Relaxed structures: R-3m KDyS2(0001) on F-43m GaAs(111)A

4 cells of KDyS2(0001) on 4 of GaAs(111)A, with [11-20] along [10-1]; the film is strained by −0.6% and −0.6% in the plane and +0.5% along its normal. The learned potential PET-MAD placed the film on the substrate, for up to three pairs of terminations. DFT then relaxed up to 6 Å on each side of the interface, with the rest of the substrate held and the rest of the film rigid, and the same atoms of each slab alone.

The interface (28 As, 12 Dy, 28 Ga, 12 K and 24 S atoms), relaxed in r2SCAN+rVV10:
104
Lattice="7.9899 0 0 3.9949 6.9194 0 0 0 60.48" pbc="T T F"
Ga 7.988 0.003 7.814
As 3.997 2.302 8.679
As 7.989 2.205 9.104
As 5.909 5.815 9.093
As 10.079 5.814 9.1
Ga 3.997 0.145 9.761
Ga 2.13 3.381 9.756
Ga 5.86 3.387 9.761
Ga 4.004 6.919 10.322
As 5.996 3.461 12.29
As 9.984 3.462 12.286
As 7.991 6.913 12.288
As 3.994 6.918 12.625
Ga 1.998 1.153 13.178
Ga 5.992 1.153 13.178
Ga 3.995 4.613 13.178
Ga 7.99 4.613 13.178
As 1.998 1.153 15.624
As 5.992 1.153 15.624
As 3.995 4.613 15.624
As 7.99 4.613 15.624
Ga 3.995 2.307 16.44
Ga 7.99 2.307 16.44
Ga 5.992 5.766 16.44
Ga 9.987 5.766 16.44
As 3.995 2.307 18.886
As 7.99 2.307 18.886
As 5.992 5.766 18.886
As 9.987 5.766 18.886
Ga 0 0 19.702
Ga 3.995 0 19.702
Ga 1.998 3.46 19.702
Ga 5.992 3.46 19.702
As 0 0 22.148
As 3.995 0 22.148
As 1.998 3.46 22.148
As 5.992 3.46 22.148
Ga 1.998 1.153 22.963
Ga 5.992 1.153 22.963
Ga 3.995 4.613 22.963
Ga 7.99 4.613 22.963
As 1.992 1.152 25.417
As 6.008 1.155 25.416
As 4.002 4.605 25.406
As 8 4.61 25.423
Ga 3.999 2.297 26.224
Ga 5.991 5.762 26.245
Ga 7.994 2.306 26.291
Ga 10.008 5.767 26.253
As 3.99 2.277 28.739
As 5.734 5.901 28.716
As 10.298 5.925 28.723
As 7.983 2.098 28.782
Ga 8.01 6.67 28.789
Ga 6.11 3.572 28.962
Ga 9.867 3.586 28.966
K 1.913 0.9 31.4
K 6.058 0.907 31.409
S 1.979 3.244 33.206
S 5.994 3.246 33.208
S 7.981 6.681 33.211
S 3.986 6.673 33.288
Dy 3.987 2.1 34.697
Dy 7.982 2.097 34.73
Dy 5.989 5.515 34.71
Dy 9.975 5.514 34.709
S 2.001 0.925 36.204
S 5.975 0.924 36.203
S 3.988 4.381 36.212
S 7.983 4.39 36.224
K 1.99 3.23 38.362
K 5.985 3.23 38.362
K 3.987 6.69 38.362
K 7.982 6.69 38.362
S 3.986 2.076 40.525
S 7.981 2.076 40.525
S 5.984 5.536 40.525
S 9.979 5.536 40.525
Dy 1.99 0.924 42.018
Dy 5.985 0.924 42.018
Dy 3.987 4.384 42.018
Dy 7.982 4.384 42.018
S 1.99 3.23 43.512
S 5.985 3.23 43.512
S 3.987 6.69 43.512
S 7.982 6.69 43.512
K 3.987 2.077 45.672
K 7.982 2.077 45.672
K 5.985 5.536 45.672
K 9.979 5.536 45.672
S 1.988 0.941 47.811
S 5.983 0.941 47.811
S 3.986 4.367 47.809
S 7.981 4.367 47.809
Dy 1.987 3.247 49.333
Dy 5.982 3.247 49.333
Dy 3.985 6.669 49.292
Dy 7.98 6.669 49.292
S 3.986 2.073 50.825
S 7.981 2.073 50.825
S 5.985 5.542 50.79
S 9.98 5.542 50.79
K 1.991 0.896 52.673
K 5.986 0.896 52.673

The strained slab of R-3m KDyS2(0001) alone (12 Dy, 12 K and 24 S atoms), relaxed in r2SCAN+rVV10:
48
Lattice="7.9899 0 0 3.9949 6.9194 0 0 0 34.56" pbc="T T F"
K 1.987 0.929 6.657
K 5.982 0.929 6.657
S 1.985 3.211 8.496
S 5.98 3.212 8.496
S 3.984 6.674 8.47
S 7.979 6.674 8.47
Dy 3.984 2.081 9.995
Dy 7.979 2.081 9.995
Dy 5.982 5.494 9.96
Dy 9.977 5.495 9.96
S 1.988 0.892 11.468
S 5.982 0.893 11.468
S 3.986 4.382 11.47
S 7.981 4.382 11.47
K 1.987 3.214 13.626
K 5.981 3.214 13.626
K 3.984 6.674 13.626
K 7.979 6.674 13.626
S 3.983 2.06 15.788
S 7.978 2.06 15.788
S 5.981 5.519 15.788
S 9.976 5.519 15.788
Dy 1.987 0.908 17.281
Dy 5.982 0.908 17.281
Dy 3.984 4.367 17.281
Dy 7.979 4.367 17.281
S 1.987 3.214 18.775
S 5.982 3.214 18.775
S 3.984 6.674 18.775
S 7.979 6.674 18.775
K 3.984 2.061 20.936
K 7.979 2.061 20.936
K 5.981 5.52 20.936
K 9.976 5.52 20.936
S 1.985 0.925 23.074
S 5.98 0.925 23.074
S 3.982 4.351 23.072
S 7.977 4.351 23.072
Dy 1.984 3.231 24.597
Dy 5.979 3.231 24.597
Dy 3.982 6.653 24.555
Dy 7.976 6.653 24.555
S 3.983 2.057 26.089
S 7.978 2.057 26.089
S 5.982 5.526 26.053
S 9.977 5.526 26.053
K 1.988 0.88 27.936
K 5.983 0.88 27.936

The interface (28 As, 12 Dy, 28 Ga, 12 K and 24 S atoms), relaxed in r2SCAN+rVV10:
104
Lattice="7.9899 0 0 3.9949 6.9194 0 0 0 57.6" pbc="T T F"
As 4.051 2.331 6.578
As 7.944 2.33 6.58
As 5.997 5.704 6.575
Ga 0.418 0.232 7.677
Ga 3.59 0.231 7.674
Ga 2.004 2.982 7.674
Ga 5.997 3.459 7.655
As 5.994 3.458 10.109
As 9.989 3.481 10.083
As 8.008 6.909 10.087
As 11.969 6.908 10.086
Ga 1.998 1.155 10.911
Ga 5.993 1.17 10.907
Ga 4.011 4.605 10.908
Ga 7.975 4.605 10.907
As 1.998 1.153 13.365
As 5.992 1.153 13.365
As 3.995 4.613 13.365
As 7.99 4.613 13.365
Ga 3.995 2.307 14.18
Ga 7.99 2.307 14.18
Ga 5.992 5.766 14.18
Ga 9.987 5.766 14.18
As 3.995 2.307 16.627
As 7.99 2.307 16.627
As 5.992 5.766 16.627
As 9.987 5.766 16.627
Ga 0 0 17.442
Ga 3.995 0 17.442
Ga 1.998 3.46 17.442
Ga 5.992 3.46 17.442
As 0 0 19.889
As 3.995 0 19.889
As 1.998 3.46 19.889
As 5.992 3.46 19.889
Ga 1.998 1.153 20.704
Ga 5.992 1.153 20.704
Ga 3.995 4.613 20.704
Ga 7.99 4.613 20.704
As 1.998 1.153 23.15
As 5.992 1.153 23.15
As 3.995 4.613 23.15
As 7.99 4.613 23.15
Ga 5.986 5.769 23.925
Ga 3.985 2.307 23.971
Ga 7.995 2.304 23.984
Ga 9.997 5.766 24.051
As 8.211 2.389 26.443
As 5.991 5.743 26.403
As 3.8 2.325 26.472
Ga 6.03 3.298 26.47
As 10.071 5.452 26.524
Ga 8.174 6.879 26.524
Ga 7.88 0.069 27.195
Ga 1.8 2.29 28.727
As 5.339 6.707 29.266
K 4.859 3.289 29.562
K 8.755 5.371 29.616
S 0.782 0.657 31.437
S 4.794 0.761 31.614
S 6.813 4.144 31.671
S 2.831 4.163 31.662
Dy 8.817 3.031 33.057
Dy 6.821 6.464 33.054
Dy 10.763 6.458 33.055
Dy 4.811 3.013 33.17
S 2.782 1.831 34.582
S 6.852 1.829 34.572
S 8.798 5.309 34.562
S 4.807 5.36 34.582
K 0.814 0.699 36.729
K 4.809 0.699 36.729
K 2.811 4.159 36.729
K 6.806 4.159 36.729
S 4.808 3.005 38.891
S 8.803 3.005 38.891
S 6.805 6.465 38.891
S 10.8 6.465 38.891
Dy 2.811 1.853 40.385
Dy 6.806 1.853 40.385
Dy 4.809 5.312 40.385
Dy 8.804 5.312 40.385
S 0.814 0.7 41.878
S 4.809 0.7 41.878
S 2.811 4.159 41.878
S 6.806 4.159 41.878
K 4.809 3.006 44.039
K 8.803 3.006 44.039
K 6.806 6.465 44.039
K 10.801 6.465 44.039
S 2.809 1.836 46.176
S 6.804 1.836 46.176
S 4.807 5.33 46.177
S 8.802 5.33 46.177
Dy 0.811 0.716 47.7
Dy 4.806 0.716 47.7
Dy 2.808 4.138 47.659
Dy 6.803 4.138 47.659
S 4.809 3.011 49.157
S 8.804 3.011 49.157
S 6.805 6.461 49.192
S 10.8 6.461 49.192
K 4.81 5.285 51.04
K 8.805 5.285 51.04
